Relaxed surfaces of GdAlO3 (Pnma)

Miller indices refer to the conventional cell with roughly a = 5.3 Å, b = 7.4 Å, c = 5.3 Å. A slab's termination, or an adsorbate's site, needn't be the most stable one. Unless it was free, the lattice is the bulk crystal's, which may come from another functional.

A (100) slab (8 Al, 8 Gd and 24 O atoms), relaxed in r2SCAN:
40
Lattice="5.247 0 0 0 7.4443 0 0 0 25.6204" pbc="T T F"
O 0.997 3.831 7.879
O 0.997 7.335 7.879
Gd 0.156 1.861 8.546
O 3.025 5.583 8.637
O 2.42 1.861 8.839
Al 2.494 3.821 8.913
Gd 0.036 5.583 8.923
Al 2.494 7.346 8.913
O 4.129 0.259 9.842
O 4.129 3.463 9.842
O 1.545 4.017 10.448
O 1.545 7.15 10.448
Gd 2.73 1.861 11.195
Al 5.239 3.752 11.444
O 4.859 5.583 11.377
Al 5.239 7.414 11.444
O 0.373 1.861 11.475
Gd 2.597 5.583 11.797
O 3.733 0.282 12.566
O 3.733 3.44 12.566
O 1.109 4.004 13.054
O 1.109 7.163 13.054
Gd 5.221 1.861 13.823
O 2.997 5.583 14.145
Al 2.615 0.03 14.176
O 2.235 1.861 14.244
Al 2.615 3.692 14.176
Gd 0.106 5.583 14.425
O 4.169 0.294 15.173
O 4.169 3.428 15.173
O 1.505 3.981 15.778
O 1.505 7.186 15.778
Al 5.118 0.099 16.708
Gd 2.66 1.861 16.698
Al 5.118 3.623 16.708
O 5.043 5.583 16.782
O 0.402 1.861 16.983
Gd 2.779 5.583 17.074
O 3.621 0.109 17.741
O 3.621 3.613 17.741

A (121) slab (16 Al, 16 Gd and 48 O atoms), relaxed in r2SCAN:
80
Lattice="7.4632 0 0 -0.0854 10.5408 0 0 0 25.6096" pbc="T T F"
O 3.714 1.668 7.888
O 7.404 3.55 7.906
O 3.789 6.942 7.922
O 7.388 8.804 7.914
O 1.906 5.155 8.636
Gd 1.913 2.7 8.72
Gd 5.61 2.605 8.803
Gd 1.937 7.896 8.804
O 1.889 10.274 8.816
Al 3.774 0.182 8.933
O 5.704 0.225 8.88
Al 0.079 5.045 8.944
Gd 5.663 7.79 8.87
Al -0.005 10.296 8.927
O 5.634 5.3 9.002
Al 3.713 5.451 8.958
O 3.683 3.745 9.841
O 0.181 6.745 9.833
O 3.927 9.029 9.849
O 0.335 1.447 9.88
O 3.607 1.076 10.502
O 0.162 4.148 10.509
O 3.534 6.367 10.495
O 7.286 9.415 10.501
O 5.656 2.527 11.177
Gd 5.601 0.065 11.386
Gd 1.808 0.017 11.454
Al 0.049 2.592 11.494
Al 3.802 2.638 11.483
Gd 5.741 5.223 11.51
O 5.617 7.567 11.454
Al 0.009 7.851 11.479
Al 3.746 7.913 11.476
O 1.873 8.2 11.498
Gd 1.969 5.153 11.59
O 1.925 2.685 11.766
O 7.373 1.038 12.537
O 3.964 4.198 12.52
O 0.224 6.308 12.532
O 4.004 9.418 12.572
O 7.234 3.712 13.038
O 3.95 1.551 13.072
O 3.551 6.822 13.077
O 7.274 8.931 13.089
O 1.85 10.444 13.843
Gd 1.805 7.977 14.019
O 1.902 4.93 14.112
Al 0.029 5.217 14.132
Al 3.766 5.278 14.13
Gd 5.496 7.906 14.098
Al -0.028 10.491 14.126
Al 3.725 10.538 14.115
Gd 5.722 2.524 14.222
Gd 2.052 2.572 14.154
O 5.621 5.563 14.156
O 5.667 0.063 14.433
O 0.253 1.513 15.107
O 3.952 3.715 15.108
O 0.241 6.762 15.114
O 3.613 8.982 15.1
O 3.525 1.142 15.73
O 7.311 4.101 15.76
O 3.593 6.385 15.776
O 0.092 9.385 15.769
O 5.603 7.83 16.607
Al 0.086 2.407 16.676
O 5.619 2.364 16.729
Al 3.78 2.834 16.682
Gd 5.575 5.34 16.738
Al 0.062 7.679 16.651
Al 3.696 8.085 16.665
O 1.886 2.855 16.793
Gd 1.838 5.234 16.804
Gd 5.627 10.525 16.805
Gd 1.861 10.43 16.888
O 1.869 7.975 16.973
O 0.146 0.92 17.721
O 3.85 4.326 17.695
O -0.015 6.188 17.687
O 3.834 9.58 17.702

A (001) slab (8 Al, 8 Gd and 24 O atoms), relaxed in r2SCAN:
40
Lattice="5.3074 0 0 0 7.4443 0 0 0 25.509" pbc="T T F"
O 3.607 3.782 7.898
O 3.607 7.384 7.898
O 0.24 1.861 8.393
Gd 2.669 1.861 8.669
Gd 2.606 5.583 8.737
Al 5.145 0.081 8.877
Al 5.145 3.641 8.877
O 0.157 5.583 8.908
O 1.485 0.195 9.911
O 1.485 3.527 9.911
O 4.209 0.296 10.409
O 4.209 3.426 10.409
O 2.826 5.583 11.009
Gd 0.248 1.861 11.424
Al 2.676 3.738 11.434
Gd 5.193 5.583 11.417
Al 2.676 7.429 11.434
O 2.559 1.861 11.812
O 1.168 4.038 12.553
O 1.168 7.128 12.553
O 3.822 4.039 12.956
O 3.822 7.127 12.956
O 5.211 1.861 13.697
Gd 2.901 1.861 14.086
Al 0.022 3.738 14.076
Gd 2.54 5.583 14.093
Al 0.022 7.429 14.076
O 0.172 5.583 14.5
O 1.554 0.297 15.101
O 1.554 3.425 15.101
O 4.137 0.193 15.598
O 4.137 3.529 15.598
Al 2.49 0.081 16.632
Al 2.49 3.641 16.632
O 2.809 5.583 16.602
Gd 0.014 1.861 16.84
Gd 5.259 5.583 16.772
O 2.894 1.861 17.116
O 0.953 3.782 17.611
O 0.953 7.384 17.611

A (120) slab (16 Al, 16 Gd and 48 O atoms), relaxed in r2SCAN:
80
Lattice="5.247 0 0 0 12.965 0 0 0 27.3037" pbc="T T F"
O 4.748 0.98 7.529
O 0.84 7.583 7.733
Gd 0.025 11.993 8.238
O 3.056 5.703 8.45
Gd 5.231 5.676 8.437
Al 5.215 2.279 8.544
O 3.894 9.913 8.525
O 2.205 12.155 8.471
Al 5.219 8.788 8.61
O 1.108 3.612 8.725
O 3.778 3.011 9.252
O 1.211 9.764 9.395
Al 2.604 4.398 9.684
Gd 2.473 7.651 9.722
Al 2.69 10.863 9.739
Gd 2.716 0.965 9.757
O 4.728 7.619 9.881
O 0.471 1.262 9.964
O 4.184 12.019 10.226
O 1.362 5.753 10.413
O 4.052 5.164 10.797
O 1.522 11.933 11.003
O 3.078 9.724 11.243
Al 0.037 0.087 11.422
Gd 5.186 3.239 11.356
O 2.201 3.372 11.36
Al 5.195 6.563 11.388
Gd 0.092 9.998 11.532
O 3.762 1.179 11.792
O 1.159 7.94 11.937
O 3.78 7.316 12.333
O 1.127 1.136 12.519
Gd 2.649 5.331 12.729
Al 2.652 8.716 12.817
Al 2.594 2.238 12.871
O 0.383 5.516 12.919
O 4.854 11.901 12.861
Gd 2.587 12.127 13.021
O 4.05 3.357 13.338
O 1.514 10.111 13.513
O 4.137 9.514 13.791
O 1.427 3.303 13.965
Gd 5.21 7.497 14.283
O 3.006 1.144 14.385
Al 5.218 4.422 14.433
O 2.231 7.724 14.443
Al 0.028 10.908 14.487
Gd 0.026 1.329 14.575
O 3.751 5.524 14.785
O 1.156 12.309 14.971
O 3.783 11.685 15.366
O 1.138 5.481 15.512
Gd 2.715 9.627 15.772
Al 2.572 0.097 15.916
O 4.824 3.288 15.944
Gd 2.562 3.42 15.947
Al 2.661 6.573 15.882
O 0.454 9.901 16.061
O 4.145 7.692 16.301
O 1.428 1.496 16.506
O 3.986 0.907 16.891
O 1.56 7.605 17.077
O 3.094 5.398 17.34
O 2.105 12.006 17.422
Gd 0.092 5.695 17.547
Al 5.227 2.262 17.619
Al 0.067 8.762 17.565
Gd 5.097 11.974 17.582
O 3.835 9.86 17.909
O 1.154 3.649 18.051
O 3.732 3.047 18.579
Al 2.595 10.837 18.694
Al 2.592 4.381 18.76
O 4.828 7.469 18.833
O 1.271 9.712 18.779
O 0.432 0.957 18.854
Gd 2.607 0.984 18.867
Gd 2.648 7.632 19.066
O 3.464 12.042 19.571
O 2.125 5.68 19.775
